Relaxed surfaces of FeMoO4 (C2/m)

Miller indices refer to the conventional cell with roughly a = 10.2 Å, b = 9.3 Å, c = 7.1 Å, beta = 107.7°. A slab's termination, or an adsorbate's site, needn't be the most stable one. Unless it was free, the lattice is the bulk crystal's, which may come from another functional.

A (110) slab with OH added as an adsorbate (16 Fe, 1 H, 16 Mo and 65 O atoms, net moment 0.7 μB), relaxed in r2SCAN+U with the first 28 atoms held:
98
Lattice="8.8637 0 0 0.2053 10.9555 0 0 0 26.711" pbc="T T F"
O 2.652 2.072 6.386
O 7.183 7.551 6.386
O 8.622 1.984 6.46
O 4.267 4.759 6.513
O 4.291 7.462 6.459
O 8.802 10.237 6.514
O 1.428 4.675 6.595
O 5.963 10.154 6.596
Fe 1.388 0.553 6.773
O 5.464 2.136 6.78
O 7.424 4.627 6.76
Fe 5.921 6.031 6.775
O 1.131 7.614 6.778
O 3.095 10.104 6.759
Fe 6.996 0.755 6.88
Fe 2.666 6.232 6.877
Mo 3.991 3.03 7.081
Mo 8.874 3.702 7.113
Mo 8.524 8.509 7.08
Mo 4.546 9.179 7.112
O 1.438 0.47 8.739
O 5.97 5.945 8.742
O 6.969 1.096 8.845
O 3.685 3.14 8.808
O 0.188 3.458 8.829
O 2.637 6.574 8.841
O 8.219 8.616 8.808
O 4.724 8.935 8.828
Mo 1.747 0.273 10.452
Mo 6.562 1.021 10.54
Mo 6.268 5.755 10.456
Mo 2.244 6.496 10.543
O 1.98 4.689 10.734
O 7.74 4.859 10.733
O 3.442 10.366 10.744
O 5.049 1.848 10.787
Fe 3.572 3.283 10.807
Fe 0.353 3.491 10.831
O 0.725 7.319 10.758
Fe 8.121 8.753 10.807
Fe 4.901 8.983 10.837
O 6.527 10.179 10.782
O 4.9 4.834 11.143
O 0.599 10.284 11.132
O 1.936 1.953 11.176
O 6.471 7.44 11.171
O 7.878 2.004 11.346
O 3.573 7.519 11.312
O 3.461 3.47 12.888
O 8.025 8.934 12.887
O 0.576 3.525 13.023
O 2.121 6.162 13.013
O 5.122 9.027 13.091
O 6.443 0.646 13.205
O 0.524 0.799 13.435
Fe 2.156 1.998 13.397
Fe 7.791 2.198 13.427
O 6.306 3.645 13.358
O 8.15 6.079 13.441
Fe 6.697 7.474 13.401
Fe 3.467 7.687 13.39
O 2.005 9.131 13.38
O 5.062 6.287 13.462
O 3.635 0.611 13.668
Mo 4.814 4.473 13.651
Mo 0.771 5.215 13.728
Mo 0.493 9.949 13.654
Mo 5.314 10.661 13.918
O 3.348 7.869 15.349
O 2.152 2.108 15.377
O 7.592 2.509 15.366
O 4.469 4.383 15.362
O 1.09 5.061 15.442
O 7.001 7.472 15.378
O 9.009 9.879 15.361
O 5.648 10.402 15.62
Mo 2.461 1.835 17.072
Mo 7.332 2.529 17.109
Mo 7.173 7.278 17.102
Mo 3.073 7.939 17.09
O 3.988 1.006 17.277
Fe 4.433 4.786 17.334
Fe 8.953 10.226 17.331
Fe 1.167 4.928 17.414
O 1.572 8.768 17.443
O 8.612 6.315 17.509
O 7.201 0.787 17.576
O 5.877 3.44 17.556
O 2.943 6.188 17.645
O 5.745 6.374 17.609
O 1.176 0.744 17.666
O 7.37 8.994 17.721
Fe 5.658 10.516 17.709
O 8.732 3.36 17.78
O 2.648 3.541 17.752
O 4.375 8.915 17.768
O 5.683 10.761 19.511
H 5.06 10.257 20.042

A (110) slab with OH added as an adsorbate (16 Fe, 1 H, 16 Mo and 65 O atoms, net moment 0.7 μB), relaxed in r2SCAN+U with the first 28 atoms held:
98
Lattice="8.8637 0 0 0.2053 10.9555 0 0 0 26.711" pbc="T T F"
O 2.652 2.072 6.386
O 7.183 7.551 6.386
O 8.622 1.984 6.46
O 4.267 4.759 6.513
O 4.291 7.462 6.459
O 8.802 10.237 6.514
O 1.428 4.675 6.595
O 5.963 10.154 6.596
Fe 1.388 0.553 6.773
O 5.464 2.136 6.78
O 7.424 4.627 6.76
Fe 5.921 6.031 6.775
O 1.131 7.614 6.778
O 3.095 10.104 6.759
Fe 6.996 0.755 6.88
Fe 2.666 6.232 6.877
Mo 3.991 3.03 7.081
Mo 8.874 3.702 7.113
Mo 8.524 8.509 7.08
Mo 4.546 9.179 7.112
O 1.438 0.47 8.739
O 5.97 5.945 8.742
O 6.969 1.096 8.845
O 3.685 3.14 8.808
O 0.188 3.458 8.829
O 2.637 6.574 8.841
O 8.219 8.616 8.808
O 4.724 8.935 8.828
Mo 1.748 0.272 10.452
Mo 6.561 1.02 10.539
Mo 6.269 5.755 10.456
Mo 2.244 6.495 10.543
O 1.982 4.688 10.732
O 7.741 4.858 10.733
O 3.443 10.366 10.744
O 5.048 1.847 10.787
Fe 3.574 3.283 10.806
Fe 0.354 3.49 10.831
O 0.725 7.317 10.758
Fe 8.123 8.752 10.806
Fe 4.902 8.983 10.837
O 6.528 10.178 10.781
O 4.902 4.834 11.143
O 0.6 10.284 11.132
O 1.936 1.953 11.176
O 6.472 7.439 11.171
O 7.877 2.004 11.347
O 3.573 7.519 11.313
O 3.461 3.47 12.887
O 8.026 8.933 12.886
O 0.577 3.526 13.022
O 2.119 6.162 13.012
O 5.124 9.027 13.092
O 6.443 0.645 13.207
O 0.522 0.802 13.434
Fe 2.158 1.998 13.399
Fe 7.789 2.199 13.426
O 6.305 3.645 13.359
O 8.149 6.077 13.442
Fe 6.7 7.474 13.401
Fe 3.468 7.688 13.387
O 2.005 9.134 13.383
O 5.063 6.288 13.461
Mo 4.813 4.474 13.65
O 3.635 0.611 13.669
Mo 0.772 5.214 13.729
Mo 0.491 9.951 13.652
Mo 5.314 10.66 13.921
O 3.345 7.86 15.345
O 2.156 2.102 15.381
O 7.599 2.512 15.365
O 4.466 4.386 15.36
O 1.093 5.059 15.442
O 7.005 7.476 15.377
O 9.004 9.883 15.359
O 5.648 10.401 15.622
Mo 2.463 1.829 17.076
Mo 7.333 2.529 17.106
Mo 7.177 7.279 17.101
Mo 3.068 7.937 17.086
O 3.988 1 17.276
Fe 4.434 4.787 17.331
Fe 8.95 10.223 17.328
Fe 1.168 4.925 17.416
O 1.564 8.762 17.437
O 5.877 3.438 17.549
O 8.616 6.316 17.509
O 7.199 0.787 17.571
O 2.945 6.188 17.647
O 5.75 6.372 17.605
O 1.175 0.738 17.666
O 7.364 8.998 17.725
Fe 5.662 10.508 17.714
O 8.73 3.359 17.783
O 2.649 3.538 17.751
O 4.365 8.919 17.762
O 5.654 10.769 19.515
H 4.99 10.309 20.035

A (110) slab (16 Fe, 16 Mo and 64 O atoms), relaxed in r2SCAN+U with the first 28 atoms held:
96
Lattice="8.8637 0 0 0.2053 10.9555 0 0 0 26.711" pbc="T T F"
O 2.652 2.072 6.386
O 7.183 7.551 6.386
O 8.622 1.984 6.46
O 4.267 4.759 6.513
O 4.291 7.462 6.459
O 8.802 10.237 6.514
O 1.428 4.675 6.595
O 5.963 10.154 6.596
Fe 1.388 0.553 6.773
O 5.464 2.136 6.78
O 7.424 4.627 6.76
Fe 5.921 6.031 6.775
O 1.131 7.614 6.778
O 3.095 10.104 6.759
Fe 6.996 0.755 6.88
Fe 2.666 6.232 6.877
Mo 3.991 3.03 7.081
Mo 8.874 3.702 7.113
Mo 8.524 8.509 7.08
Mo 4.546 9.179 7.112
O 1.438 0.47 8.739
O 5.97 5.945 8.742
O 6.969 1.096 8.845
O 3.685 3.14 8.808
O 0.188 3.458 8.829
O 2.637 6.574 8.841
O 8.219 8.616 8.808
O 4.724 8.935 8.828
Mo 1.751 0.278 10.452
Mo 6.568 1.023 10.543
Mo 6.283 5.759 10.455
Mo 2.243 6.502 10.542
O 7.766 4.88 10.731
O 3.444 10.362 10.732
O 5.051 1.85 10.767
Fe 3.585 3.287 10.805
Fe 0.362 3.494 10.826
O 1.987 4.697 10.75
O 0.728 7.33 10.771
Fe 8.126 8.765 10.805
Fe 4.903 8.977 10.826
O 6.531 10.172 10.753
O 0.609 10.293 11.149
O 1.935 1.963 11.171
O 4.934 4.824 11.167
O 6.48 7.441 11.172
O 7.89 2.03 11.331
O 3.572 7.507 11.322
O 3.475 3.474 12.881
O 8.017 8.957 12.899
O 0.577 3.525 13.046
O 5.118 9.022 13.043
O 6.425 0.691 13.059
O 2.126 6.161 13.057
Fe 2.147 2.004 13.389
Fe 7.78 2.208 13.417
O 6.316 3.658 13.427
Fe 6.701 7.487 13.404
Fe 3.472 7.695 13.405
O 1.997 9.124 13.439
O 3.599 0.617 13.505
O 0.508 0.804 13.465
O 8.154 6.091 13.464
O 5.076 6.3 13.468
Mo 4.81 4.488 13.651
Mo 0.77 5.215 13.749
Mo 0.485 9.954 13.682
Mo 5.295 10.702 13.772
O 2.263 2.028 15.394
O 7.56 2.365 15.408
O 4.414 4.418 15.354
O 7.002 7.509 15.394
O 3.43 7.896 15.399
O 8.971 9.883 15.386
O 1.069 5.043 15.465
O 5.623 10.506 15.482
Mo 2.457 1.801 17.111
Mo 7.269 2.48 17.138
Mo 7.172 7.286 17.114
Mo 3.135 7.963 17.13
Fe 4.404 4.815 17.309
Fe 1.127 4.901 17.433
O 1.627 8.788 17.444
Fe 8.955 10.195 17.354
O 3.952 0.945 17.453
O 5.819 3.423 17.509
O 8.608 6.321 17.526
Fe 5.659 10.469 17.455
O 5.738 6.379 17.608
O 1.094 0.769 17.654
O 7.051 0.758 17.725
O 2.956 6.218 17.676
O 8.637 3.354 17.812
O 2.602 3.527 17.752
O 4.432 8.964 17.844
O 7.371 8.997 17.776

A (110) slab with O added as an adsorbate (16 Fe, 16 Mo and 65 O atoms, net moment 4 μB), relaxed in r2SCAN+U with the first 28 atoms held:
97
Lattice="8.8637 0 0 0.2053 10.9555 0 0 0 26.711" pbc="T T F"
O 2.652 2.072 6.386
O 7.183 7.551 6.386
O 8.622 1.984 6.46
O 4.267 4.759 6.513
O 4.291 7.462 6.459
O 8.802 10.237 6.514
O 1.428 4.675 6.595
O 5.963 10.154 6.596
Fe 1.388 0.553 6.773
O 5.464 2.136 6.78
O 7.424 4.627 6.76
Fe 5.921 6.031 6.775
O 1.131 7.614 6.778
O 3.095 10.104 6.759
Fe 6.996 0.755 6.88
Fe 2.666 6.232 6.877
Mo 3.991 3.03 7.081
Mo 8.874 3.702 7.113
Mo 8.524 8.509 7.08
Mo 4.546 9.179 7.112
O 1.438 0.47 8.739
O 5.97 5.945 8.742
O 6.969 1.096 8.845
O 3.685 3.14 8.808
O 0.188 3.458 8.829
O 2.637 6.574 8.841
O 8.219 8.616 8.808
O 4.724 8.935 8.828
Mo 1.731 0.25 10.441
Mo 6.313 5.751 10.442
Mo 6.575 0.987 10.541
Mo 2.197 6.521 10.523
O 5.042 1.785 10.738
O 7.8 4.884 10.719
O 6.576 10.112 10.713
O 3.408 10.312 10.707
Fe 3.598 3.274 10.793
Fe 0.376 3.486 10.833
O 1.973 4.724 10.784
O 0.697 7.378 10.796
Fe 8.108 8.762 10.789
Fe 4.905 8.961 10.81
O 4.975 4.797 11.148
O 6.525 7.448 11.139
O 0.568 10.244 11.057
O 1.932 1.932 11.204
O 7.898 2.026 11.3
O 3.551 7.467 11.317
O 3.516 3.428 12.841
O 8.014 8.942 12.834
O 6.402 0.682 12.98
O 5.093 9.018 12.971
O 0.662 3.451 13.103
O 2.185 6.066 13.245
Fe 2.157 1.989 13.277
Fe 6.749 7.442 13.344
O 3.543 0.603 13.358
O 0.527 0.77 13.398
Fe 7.778 2.194 13.363
O 6.329 3.676 13.4
O 5.084 6.308 13.408
Fe 3.466 7.678 13.391
O 1.97 9.1 13.37
O 8.224 6.018 13.535
Mo 4.809 4.489 13.611
Mo 0.473 9.942 13.644
Mo 5.24 10.704 13.681
Mo 0.818 5.124 13.884
O 2.395 2.023 15.204
O 7.559 2.348 15.317
O 4.398 4.455 15.308
O 6.929 7.524 15.317
O 3.31 7.997 15.344
O 8.935 9.884 15.345
O 5.546 10.512 15.382
O 1.066 4.902 15.603
Mo 2.558 1.786 16.925
Mo 7.282 2.485 17.043
Mo 7.099 7.264 17.028
Mo 2.992 8.011 17.067
Fe 4.331 4.808 17.241
O 4.027 0.88 17.334
Fe 8.85 10.262 17.277
O 1.153 0.807 17.397
O 5.798 3.369 17.374
O 8.575 6.359 17.387
O 1.501 8.872 17.42
Fe 5.682 10.396 17.396
O 2.85 6.206 17.486
O 5.69 6.281 17.478
O 7.134 0.707 17.592
O 8.644 3.438 17.638
O 2.672 3.539 17.56
Fe 1.138 4.927 17.607
O 7.208 9.025 17.659
O 4.341 8.947 17.75
O 1.166 5.05 19.209

A (110) slab with O added as an adsorbate (16 Fe, 16 Mo and 65 O atoms), relaxed in r2SCAN+U with the first 28 atoms held:
97
Lattice="8.8637 0 0 0.2053 10.9555 0 0 0 26.711" pbc="T T F"
O 2.652 2.072 6.386
O 7.183 7.551 6.386
O 8.622 1.984 6.46
O 4.267 4.759 6.513
O 4.291 7.462 6.459
O 8.802 10.237 6.514
O 1.428 4.675 6.595
O 5.963 10.154 6.596
Fe 1.388 0.553 6.773
O 5.464 2.136 6.78
O 7.424 4.627 6.76
Fe 5.921 6.031 6.775
O 1.131 7.614 6.778
O 3.095 10.104 6.759
Fe 6.996 0.755 6.88
Fe 2.666 6.232 6.877
Mo 3.991 3.03 7.081
Mo 8.874 3.702 7.113
Mo 8.524 8.509 7.08
Mo 4.546 9.179 7.112
O 1.438 0.47 8.739
O 5.97 5.945 8.742
O 6.969 1.096 8.845
O 3.685 3.14 8.808
O 0.188 3.458 8.829
O 2.637 6.574 8.841
O 8.219 8.616 8.808
O 4.724 8.935 8.828
Mo 1.747 0.281 10.453
Mo 6.574 1.027 10.545
Mo 6.287 5.767 10.458
Mo 2.239 6.501 10.539
O 1.998 4.694 10.738
O 7.778 4.902 10.746
O 3.434 10.355 10.726
O 5.058 1.856 10.767
Fe 3.596 3.294 10.803
Fe 0.367 3.509 10.821
O 0.724 7.331 10.764
Fe 8.112 8.758 10.811
Fe 4.909 8.973 10.824
O 6.525 10.175 10.753
O 1.943 1.966 11.166
O 4.946 4.822 11.165
O 6.478 7.44 11.184
O 0.598 10.302 11.163
O 7.901 2.039 11.318
O 3.575 7.507 11.311
O 3.486 3.487 12.885
O 8.004 8.956 12.905
O 6.447 0.703 13.038
O 0.565 3.564 13.031
O 2.097 6.177 13.016
O 5.119 9.012 13.058
O 3.61 0.616 13.435
Fe 2.16 2.012 13.38
Fe 7.795 2.23 13.398
O 6.337 3.66 13.442
Fe 3.473 7.687 13.374
O 2.005 9.14 13.369
O 0.526 0.819 13.459
O 5.065 6.296 13.474
Fe 6.693 7.514 13.53
O 8.162 6.142 13.633
Mo 0.503 9.962 13.634
Mo 4.819 4.487 13.666
Mo 5.306 10.714 13.736
Mo 0.785 5.233 13.774
O 2.412 2.028 15.38
O 7.766 2.381 15.395
O 4.419 4.4 15.364
O 3.237 7.837 15.356
O 9.023 9.865 15.35
O 1.214 4.98 15.457
O 5.614 10.561 15.45
O 6.698 7.492 15.554
Mo 2.572 1.803 17.101
Mo 7.437 2.448 17.121
Mo 3.059 7.945 17.095
Fe 4.388 4.635 17.332
O 8.505 6.238 17.339
Mo 6.999 7.114 17.257
Fe 9.029 10.271 17.283
O 5.906 3.235 17.398
Fe 1.159 4.896 17.402
Fe 5.698 10.443 17.414
O 3.993 0.841 17.51
O 1.647 8.912 17.517
O 1.126 0.911 17.61
O 7.339 9.12 17.577
O 7.207 0.705 17.675
O 5.679 6.015 17.721
O 2.811 6.235 17.658
O 4.516 8.792 17.686
O 2.774 3.519 17.776
O 8.71 3.446 17.866
O 7.143 8.297 18.809

A (110) slab with O added as an adsorbate (16 Fe, 16 Mo and 65 O atoms, net moment 0.5 μB), relaxed in r2SCAN+U with the first 28 atoms held:
97
Lattice="8.8637 0 0 0.2053 10.9555 0 0 0 26.711" pbc="T T F"
O 2.652 2.072 6.386
O 7.183 7.551 6.386
O 8.622 1.984 6.46
O 4.267 4.759 6.513
O 4.291 7.462 6.459
O 8.802 10.237 6.514
O 1.428 4.675 6.595
O 5.963 10.154 6.596
Fe 1.388 0.553 6.773
O 5.464 2.136 6.78
O 7.424 4.627 6.76
Fe 5.921 6.031 6.775
O 1.131 7.614 6.778
O 3.095 10.104 6.759
Fe 6.996 0.755 6.88
Fe 2.666 6.232 6.877
Mo 3.991 3.03 7.081
Mo 8.874 3.702 7.113
Mo 8.524 8.509 7.08
Mo 4.546 9.179 7.112
O 1.438 0.47 8.739
O 5.97 5.945 8.742
O 6.969 1.096 8.845
O 3.685 3.14 8.808
O 0.188 3.458 8.829
O 2.637 6.574 8.841
O 8.219 8.616 8.808
O 4.724 8.935 8.828
Mo 1.732 0.272 10.453
Mo 6.569 1.015 10.544
Mo 6.279 5.751 10.456
Mo 2.229 6.496 10.536
O 7.767 4.884 10.748
O 6.518 10.161 10.731
O 3.412 10.334 10.734
O 5.048 1.836 10.751
Fe 3.583 3.274 10.807
Fe 0.363 3.5 10.841
O 1.985 4.698 10.778
O 0.716 7.322 10.785
Fe 8.108 8.758 10.807
Fe 4.888 8.969 10.83
O 4.923 4.812 11.134
O 0.571 10.301 11.119
O 1.93 1.956 11.183
O 6.47 7.43 11.182
O 7.894 2.04 11.318
O 3.546 7.481 11.343
O 3.484 3.456 12.88
O 7.997 8.945 12.897
O 6.413 0.689 13.002
O 5.093 9.021 13.017
O 0.573 3.54 13.101
O 2.111 6.124 13.194
Fe 2.131 2.002 13.393
Fe 7.776 2.206 13.39
O 6.329 3.668 13.373
O 5.055 6.283 13.443
Fe 6.685 7.476 13.41
Fe 3.456 7.685 13.416
O 1.973 9.12 13.38
O 3.589 0.617 13.471
O 0.492 0.788 13.453
Mo 4.811 4.475 13.649
O 8.172 6.084 13.677
Mo 0.47 9.939 13.682
Mo 5.287 10.704 13.739
Mo 0.784 5.182 13.918
O 7.548 2.303 15.336
O 2.282 2.006 15.374
O 4.456 4.39 15.354
O 6.746 7.606 15.39
O 3.375 7.979 15.357
O 8.988 9.851 15.39
O 5.625 10.534 15.445
O 1.14 4.925 15.613
Mo 2.5 1.807 17.097
Mo 7.327 2.455 17.082
Mo 7.056 7.3 17.08
Mo 3.107 8.003 17.099
Fe 4.389 4.764 17.323
O 8.544 6.403 17.265
O 3.968 0.898 17.413
Fe 8.951 10.211 17.373
Fe 5.698 10.452 17.423
O 5.877 3.361 17.453
O 1.638 8.869 17.484
O 1.118 0.811 17.65
O 2.91 6.262 17.558
O 5.71 6.267 17.644
O 7.109 0.723 17.688
O 8.705 3.383 17.653
O 2.754 3.532 17.698
Fe 1.121 4.995 17.663
O 4.492 8.916 17.78
O 7.338 8.995 17.771
O 1.069 5.18 19.249

A (110) slab with O2H added as an adsorbate (16 Fe, 1 H, 16 Mo and 66 O atoms, net moment 1 μB), relaxed in r2SCAN+U with the first 28 atoms held:
99
Lattice="8.8637 0 0 0.2053 10.9555 0 0 0 26.711" pbc="T T F"
O 2.652 2.072 6.386
O 7.183 7.551 6.386
O 8.622 1.984 6.46
O 4.267 4.759 6.513
O 4.291 7.462 6.459
O 8.802 10.237 6.514
O 1.428 4.675 6.595
O 5.963 10.154 6.596
Fe 1.388 0.553 6.773
O 5.464 2.136 6.78
O 7.424 4.627 6.76
Fe 5.921 6.031 6.775
O 1.131 7.614 6.778
O 3.095 10.104 6.759
Fe 6.996 0.755 6.88
Fe 2.666 6.232 6.877
Mo 3.991 3.03 7.081
Mo 8.874 3.702 7.113
Mo 8.524 8.509 7.08
Mo 4.546 9.179 7.112
O 1.438 0.47 8.739
O 5.97 5.945 8.742
O 6.969 1.096 8.845
O 3.685 3.14 8.808
O 0.188 3.458 8.829
O 2.637 6.574 8.841
O 8.219 8.616 8.808
O 4.724 8.935 8.828
Mo 1.747 0.276 10.453
Mo 6.565 1.021 10.541
Mo 6.277 5.754 10.455
Mo 2.239 6.495 10.541
O 1.992 4.686 10.738
O 7.758 4.87 10.733
O 3.437 10.362 10.743
O 5.051 1.848 10.786
Fe 3.585 3.285 10.806
Fe 0.362 3.495 10.832
O 0.721 7.318 10.756
Fe 8.116 8.755 10.804
Fe 4.895 8.976 10.834
O 6.52 10.179 10.773
O 4.922 4.819 11.139
O 0.599 10.294 11.148
O 1.946 1.953 11.184
O 6.462 7.44 11.174
O 7.886 2.01 11.341
O 3.565 7.511 11.318
O 3.479 3.472 12.899
O 8.01 8.943 12.873
O 0.575 3.544 13.031
O 2.092 6.167 13.021
O 5.101 9.02 13.076
O 6.445 0.66 13.172
O 0.536 0.816 13.447
Fe 2.162 2.007 13.403
Fe 7.795 2.214 13.415
O 6.323 3.647 13.415
Fe 6.678 7.481 13.392
Fe 3.449 7.681 13.396
O 1.991 9.137 13.381
O 8.129 6.094 13.473
O 5.033 6.274 13.464
O 3.627 0.611 13.646
Mo 0.487 9.959 13.633
Mo 4.812 4.469 13.686
Mo 0.757 5.23 13.751
Mo 5.315 10.664 13.876
O 8.985 9.88 15.341
O 2.266 2.178 15.365
O 7.749 2.461 15.39
O 4.455 4.386 15.392
O 6.813 7.472 15.386
O 3.196 7.83 15.368
O 1.087 5.064 15.462
O 5.665 10.397 15.573
Mo 2.565 1.865 17.058
Mo 7.477 2.498 17.124
Mo 7.017 7.275 17.107
Mo 2.962 7.966 17.105
O 4.037 0.92 17.237
Fe 8.947 10.272 17.294
Fe 4.437 4.728 17.367
Fe 1.155 5 17.438
O 8.506 6.405 17.449
O 5.987 3.336 17.468
O 1.517 8.897 17.501
O 7.284 0.733 17.615
O 1.189 0.886 17.595
Fe 5.664 10.468 17.635
O 2.759 6.249 17.706
O 5.646 6.258 17.666
O 4.351 8.852 17.714
O 7.199 8.994 17.718
O 8.799 3.473 17.824
O 2.831 3.553 17.775
O 5.549 10.783 19.473
O 4.021 0.001 19.962
H 4.2 0.116 20.905

A (110) slab with O2H added as an adsorbate (16 Fe, 1 H, 16 Mo and 66 O atoms, net moment 1 μB), relaxed in r2SCAN+U with the first 28 atoms held:
99
Lattice="8.8637 0 0 0.2053 10.9555 0 0 0 26.711" pbc="T T F"
O 2.652 2.072 6.386
O 7.183 7.551 6.386
O 8.622 1.984 6.46
O 4.267 4.759 6.513
O 4.291 7.462 6.459
O 8.802 10.237 6.514
O 1.428 4.675 6.595
O 5.963 10.154 6.596
Fe 1.388 0.553 6.773
O 5.464 2.136 6.78
O 7.424 4.627 6.76
Fe 5.921 6.031 6.775
O 1.131 7.614 6.778
O 3.095 10.104 6.759
Fe 6.996 0.755 6.88
Fe 2.666 6.232 6.877
Mo 3.991 3.03 7.081
Mo 8.874 3.702 7.113
Mo 8.524 8.509 7.08
Mo 4.546 9.179 7.112
O 1.438 0.47 8.739
O 5.97 5.945 8.742
O 6.969 1.096 8.845
O 3.685 3.14 8.808
O 0.188 3.458 8.829
O 2.637 6.574 8.841
O 8.219 8.616 8.808
O 4.724 8.935 8.828
Mo 1.751 0.277 10.453
Mo 6.563 1.023 10.54
Mo 6.277 5.754 10.455
Mo 2.242 6.498 10.541
O 1.989 4.691 10.746
O 7.756 4.868 10.731
O 3.445 10.369 10.742
O 5.05 1.85 10.788
Fe 3.582 3.287 10.805
Fe 0.359 3.494 10.834
O 0.723 7.319 10.761
Fe 8.119 8.757 10.801
Fe 4.895 8.976 10.836
O 6.521 10.182 10.778
O 4.92 4.822 11.141
O 1.941 1.957 11.179
O 6.461 7.443 11.168
O 0.611 10.288 11.153
O 7.881 2.007 11.347
O 3.56 7.515 11.327
O 3.48 3.467 12.892
O 8.015 8.941 12.863
O 0.574 3.541 13.034
O 2.108 6.164 13.049
O 5.104 9.021 13.078
O 6.447 0.653 13.201
O 0.531 0.815 13.442
Fe 2.161 2.005 13.399
Fe 7.79 2.214 13.422
O 6.319 3.65 13.423
O 8.138 6.092 13.443
Fe 6.684 7.476 13.379
Fe 3.454 7.686 13.414
O 1.984 9.128 13.424
O 5.039 6.278 13.462
O 3.625 0.61 13.64
Mo 0.478 9.961 13.636
Mo 4.806 4.473 13.679
Mo 0.758 5.228 13.754
Mo 5.307 10.661 13.888
O 8.94 9.899 15.337
O 2.245 2.163 15.368
O 7.731 2.455 15.398
O 4.431 4.39 15.382
O 6.857 7.464 15.366
O 3.304 7.875 15.407
O 1.054 5.071 15.472
O 5.627 10.389 15.593
Mo 2.533 1.867 17.065
Mo 7.447 2.501 17.13
Mo 7.008 7.266 17.092
Mo 2.968 7.975 17.128
O 4.006 0.936 17.27
Fe 8.921 10.274 17.285
Fe 4.406 4.734 17.355
Fe 1.129 4.993 17.449
O 5.966 3.361 17.46
O 8.467 6.366 17.482
O 1.486 8.867 17.454
O 7.245 0.732 17.617
O 1.169 0.868 17.606
O 5.577 6.308 17.609
Fe 5.677 10.484 17.638
O 2.731 6.26 17.704
O 7.189 8.98 17.699
O 8.78 3.454 17.828
O 2.797 3.565 17.764
O 4.271 8.917 17.875
O 5.589 10.832 19.469
H 3.938 9.955 19.601
O 4.364 10.652 20.134

A (110) slab with O2H added as an adsorbate (16 Fe, 1 H, 16 Mo and 66 O atoms, net moment 0.9 μB), relaxed in r2SCAN+U with the first 28 atoms held:
99
Lattice="8.8637 0 0 0.2053 10.9555 0 0 0 26.711" pbc="T T F"
O 2.652 2.072 6.386
O 7.183 7.551 6.386
O 8.622 1.984 6.46
O 4.267 4.759 6.513
O 4.291 7.462 6.459
O 8.802 10.237 6.514
O 1.428 4.675 6.595
O 5.963 10.154 6.596
Fe 1.388 0.553 6.773
O 5.464 2.136 6.78
O 7.424 4.627 6.76
Fe 5.921 6.031 6.775
O 1.131 7.614 6.778
O 3.095 10.104 6.759
Fe 6.996 0.755 6.88
Fe 2.666 6.232 6.877
Mo 3.991 3.03 7.081
Mo 8.874 3.702 7.113
Mo 8.524 8.509 7.08
Mo 4.546 9.179 7.112
O 1.438 0.47 8.739
O 5.97 5.945 8.742
O 6.969 1.096 8.845
O 3.685 3.14 8.808
O 0.188 3.458 8.829
O 2.637 6.574 8.841
O 8.219 8.616 8.808
O 4.724 8.935 8.828
Mo 1.738 0.276 10.453
Mo 6.57 1.018 10.544
Mo 6.281 5.752 10.456
Mo 2.234 6.498 10.537
O 7.769 4.886 10.746
O 6.523 10.164 10.738
O 3.421 10.343 10.733
O 5.05 1.84 10.756
Fe 3.585 3.276 10.804
Fe 0.362 3.502 10.836
O 1.988 4.7 10.775
O 0.72 7.324 10.786
Fe 8.114 8.76 10.805
Fe 4.892 8.972 10.83
O 4.929 4.811 11.143
O 0.583 10.301 11.133
O 1.929 1.962 11.175
O 6.472 7.432 11.182
O 7.895 2.038 11.32
O 3.552 7.486 11.341
O 3.485 3.458 12.881
O 8.001 8.949 12.895
O 6.42 0.69 13.019
O 5.099 9.019 13.026
O 0.574 3.548 13.088
O 2.122 6.133 13.177
Fe 2.138 2.002 13.391
Fe 7.779 2.211 13.395
O 6.328 3.662 13.396
O 5.062 6.284 13.448
Fe 6.688 7.48 13.403
Fe 3.458 7.687 13.415
O 1.979 9.12 13.403
O 3.593 0.614 13.473
O 0.502 0.795 13.458
O 8.17 6.1 13.649
Mo 4.811 4.475 13.651
Mo 0.472 9.947 13.677
Mo 5.29 10.704 13.745
Mo 0.783 5.194 13.888
O 2.297 2.016 15.384
O 7.604 2.334 15.367
O 4.444 4.389 15.356
O 6.746 7.61 15.386
O 3.4 7.957 15.373
O 8.968 9.862 15.381
O 5.624 10.536 15.454
O 1.126 4.954 15.59
Mo 2.498 1.802 17.102
Mo 7.351 2.462 17.103
Mo 7.036 7.316 17.079
Mo 3.107 7.994 17.108
Fe 4.39 4.766 17.316
O 8.515 6.407 17.279
O 3.964 0.897 17.437
Fe 8.945 10.209 17.355
Fe 5.685 10.451 17.43
O 5.901 3.375 17.453
O 1.634 8.868 17.451
O 1.108 0.807 17.642
O 2.89 6.249 17.571
O 5.684 6.286 17.642
O 7.107 0.737 17.693
O 8.733 3.379 17.732
O 2.743 3.529 17.721
Fe 1.116 4.985 17.656
O 4.473 8.917 17.811
O 7.324 9.009 17.771
O 1.034 5.291 19.493
O 1.108 6.658 19.882
H 0.922 6.578 20.828
